Relaxed surfaces of In3Cu5 (Pmm2)

Miller indices refer to the conventional cell with roughly a = 5.8 Å, b = 4.3 Å, c = 4.9 Å. A slab's termination, or an adsorbate's site, needn't be the most stable one. Unless it was free, the lattice is the bulk crystal's, which may come from another functional.

A (001) slab (15 Cu and 9 In atoms), relaxed in r2SCAN with the first 8 atoms held:
24
Lattice="4.254 0 0 0 5.9509 0 0 0 27.471" pbc="T T F"
In 2.127 2.975 12.092
In 2.127 0 12.524
Cu 0 1.691 13.132
Cu 0 4.259 13.132
Cu 2.127 1.707 14.617
Cu 2.127 4.244 14.617
In 0 0 15.291
Cu 0 2.975 15.379
In 2.127 2.975 7.157
In 2.127 0 7.6
Cu 0 1.683 8.214
Cu 0 4.267 8.214
Cu 2.127 1.697 9.75
Cu 2.127 4.253 9.75
In 0 0 10.348
Cu 0 2.975 10.42
In 2.127 2.975 17.02
In 2.127 0 17.455
Cu 0 1.642 17.89
Cu 0 4.309 17.89
Cu 2.127 1.713 19.546
Cu 2.127 4.238 19.546
Cu 0 2.975 19.987
In 0 0 20.15

A (001) slab (30 Cu and 18 In atoms), relaxed in r2SCAN with the first 20 atoms held:
48
Lattice="7.315 0 0 2.3672 6.9214 0 0 0 29.1071" pbc="T T F"
In 3.657 0 12.092
In 1.184 3.461 12.092
In 6.078 1.73 12.524
In 3.604 5.191 12.524
Cu 1.376 0.984 13.132
Cu 3.465 2.477 13.132
Cu 6.217 4.444 13.132
Cu 8.306 5.938 13.132
Cu 4.689 0.738 14.617
Cu 7.467 2.723 14.617
Cu 2.215 4.198 14.617
Cu 4.993 6.184 14.617
In 0 0 15.291
In 4.841 3.461 15.291
Cu 2.421 1.73 15.379
Cu 7.262 5.191 15.379
In 3.657 0 17.015
In 1.184 3.461 17.015
In 6.078 1.73 17.447
In 3.604 5.191 17.447
In 1.565 3.733 7.247
In 6.175 1.799 7.652
In 4.04 5.503 7.852
Cu 1.604 1.22 8.221
Cu 6.515 4.584 8.221
Cu 3.838 0.129 8.264
Cu 3.743 2.671 8.38
Cu 8.58 6.138 8.38
Cu 7.761 2.933 9.633
Cu 2.534 4.426 9.955
Cu 5.089 1.023 10.083
In 0.368 0.218 10.424
In 5.166 3.738 10.424
Cu 2.658 1.865 10.469
Cu 7.465 5.372 10.469
Cu 1.338 0.956 17.891
Cu 3.511 2.508 17.856
Cu 6.178 4.417 17.891
Cu 8.35 5.971 17.856
Cu 4.716 0.757 19.538
Cu 4.979 6.174 19.538
Cu 7.475 2.729 19.561
Cu 2.211 4.195 19.559
Cu 2.432 1.739 20
Cu 7.273 5.199 20
In 4.834 3.462 20.155
In 2.366 6.915 20.155
In 3.684 0.019 21.955

A (100) slab (30 Cu and 18 In atoms), relaxed in r2SCAN with the first 28 atoms held:
48
Lattice="4.254 0 0 0 9.8447 0 0 0 32.1926" pbc="T T F"
Cu 2.127 0.797 11.414
Cu 0 4.235 11.429
Cu 2.127 5.719 11.414
Cu 0 9.157 11.429
In 0 1.471 13.121
In 2.127 3.627 13.121
In 0 6.393 13.121
In 2.127 8.549 13.121
Cu 2.127 0.797 14.828
Cu 0 4.235 14.812
Cu 2.127 5.719 14.828
Cu 0 9.157 14.812
Cu 0 1.559 16.096
In 2.127 3.195 16.096
Cu 0 6.481 16.096
In 2.127 8.117 16.096
Cu 2.127 0.797 17.365
Cu 0 4.235 17.38
Cu 2.127 5.719 17.365
Cu 0 9.157 17.38
In 0 1.471 19.072
In 2.127 3.627 19.072
In 0 6.393 19.072
In 2.127 8.549 19.072
Cu 2.127 0.797 20.779
Cu 0 4.235 20.763
Cu 2.127 5.719 20.779
Cu 0 9.157 20.763
In 2.127 4.05 6.965
In 0 1.921 7.584
Cu 2.127 0.888 8.886
Cu 0 4.473 8.859
Cu 2.127 5.732 8.998
Cu 0 9.466 8.982
In 2.127 8.207 9.836
In 2.127 3.253 10.066
Cu 0 6.612 10.253
Cu 0 1.688 10.395
Cu 0 6.61 21.798
Cu 0 1.69 21.94
In 2.127 8.176 22.126
In 2.127 3.285 22.356
Cu 2.127 0.809 23.194
Cu 0 4.544 23.21
Cu 2.127 5.81 23.306
Cu 0 9.396 23.333
In 0 6.844 24.609
In 2.127 8.972 25.228

A (201) slab (25 Cu and 15 In atoms), relaxed in r2SCAN with the first 14 atoms held:
40
Lattice="4.254 0 0 0 11.5035 0 0 0 25.6584" pbc="T T F"
In 2.127 9.62 10.626
Cu 2.127 0.933 10.846
In 2.127 4.238 10.849
Cu 0 0.929 12.326
In 0 6.605 12.28
Cu 0 9.846 12.263
Cu 0 3.884 12.611
Cu 2.127 11.124 13.017
In 2.127 2.329 13.172
Cu 2.127 5.146 13.393
In 2.127 8.451 13.396
Cu 0 2.555 14.809
In 0 10.818 14.827
Cu 0 5.142 14.872
Cu 0 1.495 7.589
In 0 9.592 7.613
In 2.127 5.445 7.728
Cu 0 6.936 7.792
Cu 0 3.976 7.853
In 2.127 0.068 8.065
Cu 2.127 2.732 8.208
Cu 2.127 8.11 8.327
Cu 0 5.567 9.816
In 0 2.381 10.034
Cu 0 8.16 10.001
Cu 0 11.176 10.09
Cu 2.127 6.86 10.472
Cu 0 8.098 15.213
Cu 2.127 3.812 15.552
In 2.127 6.516 15.743
In 2.127 1.1 15.88
Cu 2.127 9.477 15.87
In 0 3.69 17.391
Cu 0 6.814 17.431
Cu 0 9.448 17.357
Cu 0 0.904 17.696
Cu 2.127 8.116 17.911
Cu 2.127 2.301 18.162
In 2.127 10.829 18.371
In 2.127 5.473 18.716

A (101) slab (15 Cu and 9 In atoms), relaxed in r2SCAN with the first 8 atoms held:
24
Lattice="4.254 0 0 0 7.7228 0 0 0 25.1509" pbc="T T F"
In 0 4.075 10.963
Cu 2.127 2.33 11.532
Cu 0 7.14 12.015
In 2.127 5.449 12.624
Cu 0 1.838 12.927
Cu 2.127 0.375 13.149
In 2.127 2.881 14.188
Cu 0 4.533 14.171
In 0 0.573 7.463
Cu 2.127 6.803 7.889
Cu 0 3.95 8.358
In 2.127 2.401 8.519
Cu 0 6.278 9.257
Cu 2.127 4.895 9.403
Cu 0 1.437 10.377
In 2.127 7.56 10.383
In 0 0.014 14.842
Cu 2.127 6.13 15.085
Cu 0 2.819 16.081
Cu 2.127 4.158 16.463
Cu 0 5.504 16.49
In 2.127 1.766 17.395
Cu 0 0.232 17.453
In 2.127 6.439 17.832
